Relaxed point defects in Rb2PtSe2 (Immm)

Each is one defect in a periodic cell, named by the atoms that it adds and removes. Nearby atoms may have rearranged, and its site needn't be the most stable one. Unless it was free, the lattice is the bulk crystal's, which may come from another functional.

One Se vacancy (Pt10Rb20Se19, charge -2), relaxed in r2SCAN+rVV10:
49
Lattice="9.4512 3.776 5.027 1.8902 -11.3281 -5.027 7.5609 0 -10.054" pbc="T T T"
Rb 9.49 -7.684 -13.065
Rb 7.502 -11.223 -12.014
Pt 11.255 -7.926 -10.068
Pt 15.205 -7.542 -10.051
Se 9.393 -6.356 -10.059
Pt 7.646 -8.077 -10.037
Se 13.613 -5.659 -10.02
Se 9.508 -1.662 -10.028
Rb 7.582 -3.909 -8.154
Rb 11.398 -3.9 -8.13
Rb 15.275 -3.609 -7.884
Rb 5.701 -7.479 -7.141
Rb 13.143 -7.456 -7.136
Rb 9.433 -7.646 -7.044
Rb 9.431 0.105 -6.984
Rb 13.164 0.088 -7.046
Rb 17.019 -0.143 -6.923
Se 7.565 -9.692 -5.066
Se 7.511 -5.408 -5.052
Pt 9.4 -3.763 -5.074
Se 7.525 -2.108 -5.116
Se 11.251 -2.132 -5.057
Se 3.858 -9.678 -5.037
Se 14.99 -5.473 -5.017
Se 3.765 -5.376 -4.986
Se 11.257 -5.417 -5.039
Pt 13.152 -3.77 -5.032
Pt 5.648 -3.747 -5.013
Se 14.776 -1.904 -4.975
Se 15.206 2.142 -5.021
Se 11.423 2.15 -5.043
Se 3.777 -2.107 -4.932
Rb 5.666 0.1 -3.117
Rb 9.419 0.161 -3.133
Rb 13.173 -7.565 -3.03
Rb 9.407 -7.544 -3.038
Rb 13.164 0.156 -2.984
Rb 5.646 -7.448 -2.922
Rb 11.406 -3.75 -2.005
Rb 7.687 -3.647 -2.036
Rb 3.805 -3.938 -1.862
Se 9.544 -5.914 -0.013
Se 5.705 -1.626 -0.041
Se 9.489 -1.593 -0.028
Pt 0.068 0.007 0.015
Pt 3.818 -0.012 -0.031
Pt 7.578 0.018 -0.027
Pt 11.345 0.04 0.045
Se 9.456 1.653 0.021

One Se vacancy (Pt10Rb20Se19, charge -1, atomic moments summing to 0.8 μB), relaxed in r2SCAN+rVV10:
49
Lattice="9.4512 3.776 5.027 1.8902 -11.3281 -5.027 7.5609 0 -10.054" pbc="T T T"
Rb 9.465 -7.628 -13.03
Pt 11.334 -7.641 -10.058
Pt 15.149 -7.566 -10.052
Se 9.443 -6.112 -10.053
Se 13.384 -5.845 -10.053
Pt 7.56 -7.662 -10.044
Se 9.479 -1.636 -10.039
Pt 7.591 0.001 -10.038
Rb 11.369 -3.854 -8.112
Rb 7.582 -3.846 -8.122
Rb 15.186 -3.726 -8.019
Rb 9.44 -7.614 -7.076
Rb 13.182 -7.514 -7.056
Rb 5.687 -7.532 -7.046
Rb 13.222 0.019 -7.007
Rb 5.639 0.058 -6.992
Rb 9.456 0.053 -6.988
Se 7.544 -2.113 -5.067
Se 3.811 -9.691 -5.02
Se 7.572 -9.7 -5.042
Se 3.776 -5.382 -5.018
Se 7.538 -5.389 -5.042
Se 11.286 -5.408 -5.033
Se 15.075 -5.44 -5.023
Pt 9.43 -3.756 -5.048
Pt 13.205 -3.797 -5.028
Pt 5.657 -3.749 -5.023
Se 3.775 -2.122 -4.993
Se 11.312 -2.146 -5.039
Se 15 -2.098 -5.006
Se 11.373 2.136 -5.038
Se 15.164 2.14 -5.019
Rb 5.666 0.062 -3.089
Rb 9.453 0.081 -3.096
Rb 5.657 -7.518 -3.002
Rb 9.425 -7.548 -3.043
Rb 13.195 -7.55 -3.045
Rb 13.221 0.046 -3.046
Rb 11.37 -3.773 -1.98
Rb 7.613 -3.729 -1.998
Rb 3.789 -3.862 -1.924
Se 9.491 -5.927 0.005
Se 5.682 -1.626 -0.027
Se 9.473 -1.612 -0.022
Pt 3.799 0 -0.01
Pt 7.57 0.002 -0.019
Pt 11.344 0.021 0.011
Se 9.45 1.634 0.011
Rb 9.462 -0.081 3.094

One Pt vacancy (Pt9Rb20Se20, charge -2), relaxed in r2SCAN+rVV10:
49
Lattice="9.4512 3.776 5.027 1.8902 -11.3281 -5.027 7.5609 0 -10.054" pbc="T T T"
Rb 9.464 -7.641 -13.173
Se 9.401 -9.229 -10.095
Pt 7.518 -7.598 -10.076
Pt 11.271 -7.574 -10.066
Se 9.377 -5.951 -10.083
Se 9.693 -1.741 -10.064
Pt 15.019 -7.585 -10.043
Se 13.151 -5.944 -10.018
Rb 7.554 -3.676 -8.179
Rb 11.376 -3.821 -8.06
Rb 15.078 -3.717 -8.077
Rb 5.69 -0.007 -7.202
Rb 9.394 0.013 -7.204
Rb 13.243 -7.571 -7.002
Rb 5.745 -7.5 -7.014
Rb 9.481 -7.542 -7.016
Rb 13.131 -0.052 -7.038
Se 7.578 -5.389 -5.067
Pt 5.693 -3.756 -5.065
Se 7.58 -2.128 -5.093
Se 7.667 -9.659 -5.027
Se 4.016 -9.529 -5.019
Se 3.796 -5.374 -5.03
Se 11.322 -5.418 -4.969
Se 15.072 -5.442 -5.03
Pt 9.451 -3.773 -5.031
Pt 13.211 -3.791 -4.998
Se 11.325 -2.157 -4.995
Se 15.105 -2.17 -5.032
Se 3.829 -2.107 -5.032
Se 14.887 1.982 -5.043
Se 11.236 2.112 -5.035
Rb 5.658 0.024 -3.06
Rb 5.771 -7.494 -3.025
Rb 9.421 -0.004 -3.045
Rb 13.156 -0.047 -3.047
Rb 9.508 -7.56 -2.858
Rb 13.211 -7.539 -2.86
Rb 3.823 -3.828 -1.984
Rb 7.526 -3.724 -2.003
Rb 11.348 -3.869 -1.883
Se 9.208 -5.804 0.001
Se 5.751 -1.602 -0.043
Se 9.524 -1.597 0.022
Pt 3.883 0.038 -0.019
Pt 7.632 0.028 0.005
Pt 11.38 0.052 0.014
Se 9.5 1.684 0.034
Rb 9.44 0.094 3.11

One Pt vacancy (Pt9Rb20Se20, charge -1, atomic moments summing to 0.7 μB), relaxed in r2SCAN+rVV10:
49
Lattice="9.4512 3.776 5.027 1.8902 -11.3281 -5.027 7.5609 0 -10.054" pbc="T T T"
Rb 9.46 -7.579 -13.146
Se 9.44 -9.205 -10.09
Pt 7.547 -7.584 -10.074
Pt 11.328 -7.564 -10.057
Se 9.422 -5.95 -10.064
Se 9.633 -1.754 -10.06
Pt 15.135 -7.563 -10.045
Se 13.214 -5.947 -10.014
Rb 11.374 -3.839 -8.052
Rb 7.555 -3.737 -8.142
Rb 15.077 -3.709 -8.077
Rb 5.692 -0.003 -7.141
Rb 9.409 0.016 -7.142
Rb 9.466 -7.558 -7.006
Rb 13.237 -7.573 -6.985
Rb 5.733 -7.483 -7.024
Rb 13.144 -0.069 -7.037
Se 7.575 -5.391 -5.053
Pt 5.685 -3.761 -5.055
Se 7.575 -2.133 -5.087
Se 7.589 -9.689 -5.028
Se 3.982 -9.527 -5.02
Se 3.784 -5.376 -5.022
Se 11.327 -5.411 -4.974
Se 15.094 -5.422 -5.037
Pt 9.45 -3.773 -5.032
Pt 13.219 -3.785 -5.008
Se 11.326 -2.156 -5.008
Se 15.118 -2.169 -5.04
Se 3.808 -2.125 -5.025
Se 14.921 1.981 -5.042
Se 11.313 2.143 -5.034
Rb 5.664 0.026 -3.077
Rb 9.437 0.013 -3.056
Rb 5.757 -7.478 -3.025
Rb 13.168 -0.062 -3.038
Rb 9.492 -7.562 -2.92
Rb 13.209 -7.544 -2.92
Rb 3.824 -3.837 -1.983
Rb 7.528 -3.707 -2.01
Rb 11.348 -3.809 -1.919
Se 9.269 -5.792 -0.001
Se 5.688 -1.599 -0.048
Se 9.479 -1.597 0.002
Pt 3.767 0.016 -0.018
Pt 7.575 0.019 -0.006
Pt 11.353 0.038 0.012
Se 9.462 1.66 0.028
Rb 9.443 0.033 3.083

One interstitial Se atom (Pt10Rb20Se21, charge -2), relaxed in r2SCAN+rVV10:
51
Lattice="9.4512 3.776 5.027 1.8902 -11.3281 -5.027 7.5609 0 -10.054" pbc="T T T"
Rb 9.445 -7.541 -13.091
Se 9.269 -9.366 -10.062
Pt 15.184 -7.867 -10.091
Pt 11.247 -7.833 -10.086
Se 13.224 -6.374 -10.118
Se 9.473 -6.03 -10.054
Se 9.525 -1.523 -10.058
Pt 7.548 -7.602 -9.977
Rb 7.622 -3.857 -8.114
Rb 11.086 -3.725 -7.911
Rb 15.433 -3.735 -7.898
Rb 5.643 -0.073 -7.093
Rb 5.67 -7.591 -6.979
Rb 9.544 -7.582 -7.027
Rb 13.304 -7.507 -7.04
Rb 9.421 0.024 -7.045
Rb 13.284 0.057 -6.944
Se 3.82 -5.394 -5.11
Se 7.581 -5.426 -5.097
Pt 5.713 -3.773 -5.081
Se 3.858 -2.116 -5.086
Se 7.578 -2.138 -5.111
Pt 1.91 -11.321 -5.031
Se 3.62 -9.535 -5.022
Se 7.647 -9.494 -5.011
Se 11.365 -5.407 -4.965
Se 15.083 -5.427 -4.977
Pt 9.473 -3.774 -5.038
Pt 13.228 -3.77 -4.98
Se 11.359 -2.117 -4.963
Se 11.298 1.928 -5.039
Se 15.335 1.991 -5.043
Se 15.126 -2.152 -4.943
Rb 5.664 -7.596 -3.104
Rb 13.286 0.041 -3.078
Rb 9.517 -7.563 -3.017
Rb 13.291 -7.475 -2.974
Rb 5.635 -0.06 -3.003
Rb 9.394 0.036 -3.033
Rb 3.481 -3.793 -2.168
Rb 7.889 -3.786 -2.166
Rb 11.334 -3.697 -1.948
Pt 11.396 0.054 -0.087
Se 9.409 -6.019 -0.007
Se 5.693 -3.798 -0.031
Se 9.479 -1.526 -0.005
Pt 3.762 0.305 0.038
Pt 7.689 0.259 0.034
Se 9.657 1.804 0.005
Se 5.713 -1.206 0.087
Rb 9.491 -0.024 3.035

One interstitial Se atom (Pt10Rb20Se21, charge -1, atomic moments summing to 0.8 μB), relaxed in r2SCAN+rVV10:
51
Lattice="9.4512 3.776 5.027 1.8902 -11.3281 -5.027 7.5609 0 -10.054" pbc="T T T"
Rb 9.465 -7.557 -13.103
Se 13.217 -6.307 -10.18
Pt 11.266 -7.775 -10.083
Pt 15.175 -7.781 -10.084
Se 9.465 -6.022 -10.056
Se 9.527 -1.541 -10.067
Se 9.31 -9.324 -10.04
Pt 7.547 -7.597 -9.981
Rb 7.605 -3.828 -8.122
Rb 11.097 -3.752 -7.911
Rb 15.417 -3.746 -7.896
Rb 5.655 -0.051 -7.051
Rb 5.681 -7.578 -6.987
Rb 9.52 -7.573 -7.017
Rb 13.285 -7.483 -7.048
Rb 9.435 0.015 -7.032
Rb 13.27 0.077 -6.87
Se 3.812 -5.395 -5.121
Se 7.584 -5.415 -5.114
Pt 5.707 -3.772 -5.087
Se 3.841 -2.124 -5.095
Se 7.586 -2.145 -5.113
Se 3.675 -9.583 -5.035
Se 7.629 -9.524 -5.006
Se 11.357 -5.407 -4.96
Se 15.101 -5.431 -4.964
Pt 9.473 -3.776 -5.047
Pt 13.235 -3.781 -4.977
Se 11.359 -2.137 -4.96
Se 11.309 1.98 -5.032
Se 15.282 2.04 -5.025
Se 15.129 -2.157 -4.947
Rb 5.669 -7.585 -3.138
Rb 9.42 0.024 -3.051
Rb 13.274 0.029 -3.074
Rb 9.51 -7.562 -3.028
Rb 13.282 -7.497 -3.01
Rb 5.663 -0.107 -2.971
Rb 3.45 -3.817 -2.192
Rb 7.919 -3.807 -2.182
Rb 11.361 -3.723 -1.946
Se 5.69 -3.755 -0.077
Pt 11.391 0.045 -0.097
Se 9.422 -6.008 0.002
Se 9.471 -1.531 -0.015
Pt 0.025 0.004 -0.002
Pt 3.774 0.231 0.034
Pt 7.667 0.223 0.028
Se 9.623 1.766 -0.023
Se 5.724 -1.235 0.233
Rb 9.453 -0.009 3.038

One interstitial Rb atom (Pt10Rb21Se20, charge +1), relaxed in r2SCAN+rVV10:
51
Lattice="9.4512 3.776 5.027 1.8902 -11.3281 -5.027 7.5609 0 -10.054" pbc="T T T"
Rb 9.514 -7.5 -13.092
Se 13.263 -9.151 -10.173
Se 9.373 -1.581 -10.202
Pt 11.383 -7.521 -10.094
Se 13.284 -5.896 -10.141
Se 9.469 -9.119 -10.049
Pt 7.578 -7.501 -10.045
Pt 15.145 -7.536 -9.974
Pt 18.848 -7.516 -9.977
Se 9.494 -5.913 -10.021
Se 16.989 -5.923 -9.532
Rb 11.323 -3.743 -8.155
Rb 7.614 -3.759 -8.098
Rb 15.058 -3.702 -8.053
Rb 13.257 -7.507 -7.076
Rb 9.405 0.078 -7.102
Rb 5.736 -7.532 -7.011
Rb 9.467 -7.523 -6.988
Rb 13.177 -0.087 -6.973
Rb 5.637 -0.023 -6.764
Se 3.697 -9.65 -5.169
Se 11.371 -5.331 -5.153
Se 7.516 -9.722 -5.106
Se 7.554 -5.321 -5.089
Pt 9.467 -3.701 -5.107
Pt 13.244 -3.7 -5.064
Se 7.596 -2.084 -5.074
Se 11.34 -2.086 -5.121
Se 15.115 -5.325 -5.023
Pt 5.684 -3.688 -5.029
Se 3.731 -2.147 -4.988
Se 15.136 -2.095 -4.986
Se 3.869 -5.354 -4.945
Se 15.117 2.155 -4.731
Rb 13.202 -7.5 -3.162
Rb 9.478 0.059 -3.179
Rb 5.694 -7.551 -3.116
Rb 5.643 0.066 -3.09
Rb 13.212 0.057 -3.024
Rb 9.504 -5.709 -2.545
Rb 3.736 -3.758 -1.954
Rb 7.287 -3.416 -1.993
Rb 11.627 -3.338 -2.022
Se 9.491 1.546 -0.176
Se 9.431 -1.659 -0.082
Pt 3.697 0.044 -0.092
Pt 7.536 -0.025 -0.073
Se 5.573 -1.566 0.026
Pt 11.354 -0.055 -0.035
Rb 7.646 2.591 2.178
Rb 9.532 -0.213 3.034

One interstitial Pt atom (Pt11Rb20Se20, charge +2), loosely relaxed in r2SCAN+rVV10:
51
Lattice="9.4512 3.776 5.027 1.8902 -11.3281 -5.027 7.5609 0 -10.054" pbc="T T T"
Rb 9.529 -7.539 -13.139
Pt 11.342 -7.58 -10.068
Pt 15.161 -7.573 -10.059
Se 13.252 -6.091 -10.058
Se 9.467 -5.949 -10.062
Se 9.47 -1.615 -10.063
Se 9.479 -9.163 -10.046
Pt 7.586 -7.573 -9.982
Rb 7.526 -3.784 -8.112
Rb 11.051 -3.787 -7.889
Rb 15.453 -3.788 -7.873
Rb 5.69 -7.562 -6.975
Rb 13.251 -7.551 -6.951
Rb 9.474 -7.525 -6.981
Rb 5.698 0.022 -6.987
Rb 9.477 -0.032 -6.979
Rb 13.246 -0.028 -6.941
Se 3.799 -5.368 -5.108
Se 7.575 -5.396 -5.098
Pt 5.694 -3.765 -5.08
Se 7.583 -2.159 -5.107
Se 3.811 -2.134 -5.112
Se 3.798 -9.738 -5.02
Se 7.587 -9.665 -5.012
Se 11.365 -5.393 -4.952
Pt 9.473 -3.777 -5.029
Pt 13.254 -3.785 -4.983
Se 11.371 -2.156 -4.962
Se 15.148 -2.181 -4.953
Se 11.36 2.116 -5.048
Se 15.144 2.188 -5.041
Se 15.135 -5.418 -4.949
Rb 13.249 -7.575 -3.073
Rb 5.699 -7.525 -3.119
Rb 9.469 -7.517 -3.08
Rb 5.695 0.001 -3.11
Rb 9.473 -0.025 -3.08
Rb 13.254 0.011 -3.086
Rb 3.494 -3.764 -2.185
Rb 7.891 -3.765 -2.169
Rb 11.42 -3.767 -1.948
Pt 11.358 0.022 -0.076
Se 9.475 -5.933 0.003
Pt 5.693 -3.774 0.001
Se 9.478 -1.603 0.001
Se 5.692 -1.458 -0.001
Pt 0.02 0 -0.002
Pt 3.785 0.026 -0.002
Pt 7.604 0.029 0.007
Se 9.466 1.613 -0.016
Rb 9.418 -0.011 3.077

One interstitial Pt atom (Pt11Rb20Se20, charge +1, atomic moments summing to 0.8 μB), loosely relaxed in r2SCAN+rVV10:
51
Lattice="9.4512 3.776 5.027 1.8902 -11.3281 -5.027 7.5609 0 -10.054" pbc="T T T"
Rb 9.524 -7.546 -13.129
Se 9.46 -9.196 -10.058
Pt 11.332 -7.602 -10.059
Pt 15.167 -7.595 -10.059
Se 9.469 -5.96 -10.062
Se 9.477 -1.606 -10.061
Pt 7.585 -7.576 -9.988
Se 13.25 -6.103 -10.04
Rb 7.534 -3.78 -8.11
Rb 11.064 -3.792 -7.887
Rb 15.445 -3.781 -7.874
Rb 5.686 -7.557 -6.981
Rb 9.48 -7.543 -6.994
Rb 13.249 -7.545 -6.961
Rb 5.693 0.002 -7.003
Rb 9.474 -0.02 -6.99
Rb 13.246 -0.038 -6.957
Se 3.798 -5.381 -5.107
Se 7.577 -5.397 -5.104
Pt 5.695 -3.765 -5.08
Se 3.812 -2.133 -5.108
Se 7.586 -2.146 -5.108
Se 3.787 -9.706 -5.011
Se 7.587 -9.653 -5.012
Se 11.362 -5.404 -4.951
Se 15.134 -5.417 -4.953
Pt 9.473 -3.777 -5.029
Pt 13.252 -3.784 -4.982
Se 11.368 -2.155 -4.956
Se 15.149 -2.168 -4.953
Se 11.359 2.104 -5.049
Se 15.156 2.154 -5.05
Rb 13.254 -7.554 -3.059
Rb 5.699 -7.514 -3.103
Rb 9.473 -7.53 -3.07
Rb 5.697 -0.005 -3.099
Rb 9.467 -0.006 -3.068
Rb 13.257 0.006 -3.08
Rb 3.502 -3.77 -2.184
Rb 7.88 -3.759 -2.172
Rb 11.413 -3.77 -1.95
Pt 11.36 0.026 -0.072
Se 9.469 -5.944 0.001
Pt 5.693 -3.776 0
Se 9.476 -1.591 0.001
Se 5.694 -1.449 -0.021
Pt 0.021 -0.001 -0.003
Pt 3.779 0.047 -0.002
Pt 7.613 0.05 0.001
Se 9.483 1.645 -0.003
Rb 9.423 -0.004 3.068

Se in place of one Rb atom (Pt10Rb19Se21, charge +1), relaxed in r2SCAN+rVV10:
50
Lattice="9.4512 3.776 5.027 1.8902 -11.3281 -5.027 7.5609 0 -10.054" pbc="T T T"
Rb 9.516 -7.637 -13.092
Rb 7.475 -11.216 -12.114
Pt 7.589 -7.514 -10.072
Pt 15.11 -7.475 -10.085
Se 9.455 -5.876 -10.06
Se 9.473 -9.109 -10.011
Se 13.235 -9.076 -10.007
Pt 11.344 -7.485 -10.023
Se 13.216 -5.863 -10.048
Se 9.414 -1.513 -9.928
Rb 7.496 -3.844 -8.143
Rb 15.138 -3.74 -8.091
Rb 11.271 -3.665 -7.994
Rb 5.698 -7.556 -7.007
Rb 9.479 -7.526 -6.983
Rb 13.258 -7.504 -6.978
Rb 12.827 -0.021 -6.992
Se 8.627 -0.937 -6.921
Se 3.806 -9.69 -5.074
Pt 5.754 -3.705 -5.11
Se 3.835 -2.118 -5.074
Se 15.089 2.202 -5.087
Se 11.396 -5.473 -4.953
Se 7.562 -5.42 -5.018
Se 15.208 -5.417 -5.018
Se 3.879 -5.321 -4.999
Pt 13.281 -3.86 -4.967
Se 7.763 -2.201 -5.032
Se 15.095 -2.177 -5.045
Pt 9.525 -3.877 -4.909
Se 11.412 -2.267 -4.897
Rb 9.533 0.059 -3.192
Rb 9.436 -7.602 -3.106
Rb 13.277 -7.576 -3.077
Rb 5.74 -0.025 -3.099
Rb 13.242 0.032 -3.09
Rb 5.657 -7.628 -3.035
Rb 3.734 -3.715 -1.958
Rb 7.559 -3.783 -1.947
Rb 11.415 -3.751 -1.893
Pt 11.342 -7.5 -0.076
Se 9.466 -5.897 -0.107
Se 5.678 1.563 -0.055
Se 5.673 -1.637 -0.011
Se 9.501 -1.6 -0.034
Pt 3.767 -0.007 -0.028
Pt 7.583 -0.016 -0.027
Pt 11.392 0.019 -0.022
Se 9.479 1.608 -0.046
Rb 9.349 0.003 3.034

Se in place of one Rb atom (Pt10Rb19Se21, charge -1), relaxed in r2SCAN+rVV10:
50
Lattice="9.4512 3.776 5.027 1.8902 -11.3281 -5.027 7.5609 0 -10.054" pbc="T T T"
Rb 9.481 -7.591 -13.065
Pt 7.509 -7.434 -10.058
Se 13.217 -9.058 -10.03
Se 9.4 -9.044 -10.017
Pt 15.114 -7.468 -9.998
Pt 11.311 -7.445 -9.999
Se 13.218 -5.859 -10.018
Se 9.401 -5.82 -10.032
Rb 11.336 -3.693 -8.131
Rb 15.139 -3.709 -8.118
Rb 7.67 -3.546 -8.001
Rb 13.25 0.179 -7.101
Rb 5.634 -7.521 -7.047
Rb 9.448 -7.492 -6.997
Rb 13.337 -7.54 -6.995
Rb 6.142 -0.026 -6.997
Se 10.284 -0.962 -6.642
Se 3.784 -9.716 -5.114
Se 7.555 -9.67 -5.122
Se 3.678 -5.463 -5.079
Se 15.1 -5.304 -5.08
Pt 13.162 -3.732 -5.092
Se 3.813 -2.182 -5.057
Se 15.026 -2.056 -5.069
Se 7.471 -5.534 -4.979
Se 11.359 -5.454 -5.03
Pt 5.611 -3.902 -4.98
Se 15.093 2.197 -5.007
Pt 9.379 -3.947 -4.875
Se 7.484 -2.323 -4.853
Se 11.151 -2.263 -4.846
Rb 9.368 0.101 -3.212
Rb 13.269 -7.566 -3.141
Rb 5.636 0.02 -3.098
Rb 13.196 0.066 -3.078
Rb 5.583 -7.678 -3.027
Rb 9.445 -7.553 -3.03
Rb 3.768 -3.787 -2.017
Rb 11.31 -3.859 -1.907
Rb 7.538 -3.839 -1.896
Se 1.883 -1.601 -0.196
Pt 11.349 -7.536 -0.074
Se 5.675 -1.6 -0.073
Se 9.436 -1.589 -0.083
Pt 3.773 0.013 -0.111
Pt 7.553 0.032 -0.084
Pt 11.319 0.018 -0.064
Se 9.446 1.657 -0.071
Se 9.481 -5.885 0.054
Rb 9.395 0.038 3.004

Se in place of one Rb atom (Pt10Rb19Se21, charge -3), loosely relaxed in r2SCAN+rVV10:
50
Lattice="9.4512 3.776 5.027 1.8902 -11.3281 -5.027 7.5609 0 -10.054" pbc="T T T"
Rb 9.673 -7.989 -12.998
Pt 7.569 -7.397 -9.964
Se 9.453 -5.78 -9.966
Se 9.419 -9.015 -9.898
Se 13.259 -9.025 -9.896
Pt 11.341 -7.429 -9.905
Pt 15.133 -7.429 -9.939
Se 13.228 -5.812 -9.927
Rb 15.173 -3.73 -8.024
Rb 7.695 -3.373 -8.022
Rb 11.17 -3.343 -8.028
Se 9.422 -0.051 -7.103
Rb 5.699 -7.51 -7.031
Rb 6.086 -0.013 -6.997
Rb 12.756 0.032 -7.013
Rb 9.46 -7.48 -6.937
Rb 13.348 -7.485 -6.925
Se 3.813 -9.747 -5.419
Se 3.687 -5.525 -5.005
Se 11.354 -5.449 -5.038
Se 15.266 -5.387 -5.045
Pt 13.251 -3.841 -4.96
Se 3.834 -2.221 -5.048
Se 15.028 -2.065 -4.999
Se 15.068 2.189 -5.035
Se 7.544 -5.52 -4.924
Pt 5.659 -3.928 -4.931
Pt 9.435 -3.872 -4.923
Se 7.505 -2.303 -4.886
Se 11.355 -2.269 -4.929
Rb 9.44 0.003 -3.387
Rb 13.291 -7.556 -3.283
Rb 5.699 -0.022 -3.071
Rb 5.54 -7.891 -2.97
Rb 9.472 -7.608 -3.028
Rb 13.213 0.01 -3.041
Rb 3.804 -3.836 -2.009
Rb 11.312 -3.82 -1.969
Rb 7.573 -3.858 -1.899
Se 1.879 -1.641 -0.45
Pt 11.372 -7.561 -0.185
Pt 3.77 -0.039 -0.207
Pt 7.569 -0.013 -0.053
Se 9.464 1.61 -0.112
Se 9.53 -5.874 0.012
Se 5.696 -1.646 -0.033
Se 9.459 -1.637 -0.046
Pt 11.337 -0.026 -0.045
Se 5.673 1.602 -0.031
Rb 9.313 -0.026 3.012

Se in place of one Rb atom (Pt10Rb19Se21, charge -2, atomic moments summing to 0.7 μB), loosely relaxed in r2SCAN+rVV10:
50
Lattice="9.4512 3.776 5.027 1.8902 -11.3281 -5.027 7.5609 0 -10.054" pbc="T T T"
Rb 9.493 -7.619 -13.049
Se 9.448 -9.036 -9.992
Se 13.257 -9.033 -9.977
Pt 7.565 -7.429 -10.023
Pt 11.342 -7.43 -9.969
Pt 15.128 -7.426 -9.974
Se 9.442 -5.796 -10.008
Se 13.225 -5.817 -9.978
Rb 15.129 -3.745 -8.051
Rb 11.254 -3.511 -8.085
Rb 7.688 -3.486 -8.009
Rb 5.659 -7.531 -7.045
Rb 9.454 -7.489 -6.981
Rb 13.372 -7.5 -6.965
Rb 6.266 -0.022 -7.012
Rb 13.031 0.053 -7.034
Se 9.845 -0.62 -6.7
Se 3.783 -9.724 -5.204
Se 7.552 -9.691 -5.069
Se 3.664 -5.513 -5.057
Se 11.345 -5.441 -5.062
Se 15.24 -5.377 -5.061
Se 3.81 -2.222 -5.052
Pt 13.212 -3.795 -5.042
Se 11.191 -2.226 -5.009
Se 15.06 -2.08 -5.02
Se 15.07 2.203 -5.023
Se 7.493 -5.547 -4.941
Pt 5.608 -3.947 -4.945
Pt 9.387 -3.92 -4.929
Se 7.457 -2.344 -4.861
Rb 13.287 -7.52 -3.219
Rb 9.408 0.049 -3.243
Rb 5.678 -0.004 -3.087
Rb 13.205 0.004 -3.071
Rb 5.563 -7.729 -2.998
Rb 9.458 -7.571 -3.037
Rb 3.782 -3.809 -2.014
Rb 11.302 -3.813 -1.993
Rb 7.556 -3.852 -1.895
Se 1.875 -1.613 -0.335
Pt 3.77 -0.005 -0.155
Pt 11.351 -7.545 -0.135
Se 5.68 -1.617 -0.055
Se 9.422 -1.619 -0.054
Pt 7.552 0.017 -0.054
Se 9.454 1.636 -0.07
Se 9.515 -5.863 0.038
Pt 11.314 -0.019 -0.048
Rb 9.339 0.009 3.019

Se in place of one Pt atom (Pt9Rb20Se21, charge -2), relaxed in r2SCAN+rVV10:
50
Lattice="9.4512 3.776 5.027 1.8902 -11.3281 -5.027 7.5609 0 -10.054" pbc="T T T"
Rb 9.455 -7.635 -13.204
Se 9.34 -9.17 -10.132
Se 13.029 -9.151 -10.068
Pt 7.469 -7.535 -10.097
Pt 11.192 -7.503 -10.085
Se 9.317 -5.877 -10.114
Se 7.6 -1.277 -10.055
Pt 14.868 -7.479 -10.033
Se 13.032 -5.834 -10.008
Se 10.138 -1.707 -10.013
Rb 7.46 -3.861 -8.077
Rb 15.032 -3.685 -8.084
Rb 11.314 -3.926 -7.934
Rb 5.718 -0.054 -7.265
Rb 9.325 0.025 -7.253
Rb 13.012 -0.122 -7.101
Rb 5.797 -7.489 -7.022
Rb 9.552 -7.494 -7.04
Rb 13.283 -7.533 -7
Pt 5.712 -3.771 -5.058
Se 7.591 -2.139 -5.095
Se 14.502 1.966 -5.062
Se 4.107 -9.466 -5.011
Se 7.827 -9.512 -5.036
Se 3.826 -5.401 -5.045
Se 7.592 -5.415 -5.009
Se 15.06 -5.411 -5.034
Pt 9.449 -3.792 -4.993
Pt 13.183 -3.783 -4.979
Se 11.291 -2.158 -4.97
Se 3.872 -2.099 -5.05
Se 15.033 -2.134 -5.045
Se 11.325 -5.439 -4.897
Rb 9.377 0.041 -3.084
Rb 5.666 0.07 -3.095
Rb 5.808 -7.468 -3.007
Rb 13.06 -0.115 -3
Rb 9.582 -7.575 -2.776
Rb 13.231 -7.568 -2.793
Rb 3.819 -3.867 -2.07
Rb 7.522 -3.698 -2.013
Rb 11.357 -3.902 -1.858
Se 9.565 -1.577 -0.066
Se 5.863 -1.506 -0.1
Se 9.122 -5.759 0.023
Pt 7.725 0.11 -0.049
Pt 11.433 0.056 -0.009
Pt 4.063 0.195 -0.044
Se 9.607 1.733 0.008
Rb 9.347 -0.058 2.985

Se in place of one Pt atom (Pt9Rb20Se21, charge -1, atomic moments summing to 0.7 μB), loosely relaxed in r2SCAN+rVV10:
50
Lattice="9.4512 3.776 5.027 1.8902 -11.3281 -5.027 7.5609 0 -10.054" pbc="T T T"
Rb 9.455 -7.611 -13.19
Se 7.605 -1.31 -10.348
Se 9.364 -9.146 -10.105
Pt 7.492 -7.513 -10.091
Pt 11.232 -7.504 -10.071
Se 9.364 -5.875 -10.1
Se 13.068 -9.156 -10.05
Pt 14.944 -7.492 -9.994
Se 13.094 -5.865 -10.034
Se 10.058 -1.695 -10
Rb 7.486 -3.817 -8.094
Rb 15.052 -3.677 -8.074
Rb 11.368 -3.921 -7.958
Rb 9.343 0.054 -7.173
Rb 13.067 -0.089 -7.068
Rb 5.689 0.009 -7.146
Rb 5.775 -7.479 -7.031
Rb 9.524 -7.495 -7.035
Rb 13.261 -7.534 -6.989
Pt 5.699 -3.77 -5.052
Se 7.578 -2.136 -5.095
Se 7.766 -9.569 -5.042
Se 4.078 -9.47 -4.989
Se 3.813 -5.4 -5.024
Se 7.586 -5.406 -5.021
Se 15.081 -5.385 -5.041
Pt 9.445 -3.783 -5.013
Pt 13.189 -3.77 -4.99
Se 11.291 -2.151 -5.001
Se 3.845 -2.112 -5.028
Se 15.044 -2.124 -5.034
Se 14.571 1.995 -4.982
Se 11.328 -5.423 -4.931
Rb 9.378 0.032 -3.078
Rb 5.667 0.058 -3.074
Rb 5.799 -7.466 -3.005
Rb 13.049 -0.126 -2.977
Rb 9.531 -7.533 -2.852
Rb 13.263 -7.525 -2.881
Rb 3.828 -3.853 -2.058
Rb 7.526 -3.702 -2.015
Rb 11.353 -3.89 -1.882
Se 9.536 -1.595 -0.099
Se 5.805 -1.536 -0.061
Pt 11.407 0.04 -0.006
Pt 7.681 0.076 -0.042
Pt 3.979 0.167 0.017
Se 9.559 1.697 0.016
Se 9.158 -5.765 0.054
Rb 9.37 -0.206 2.921
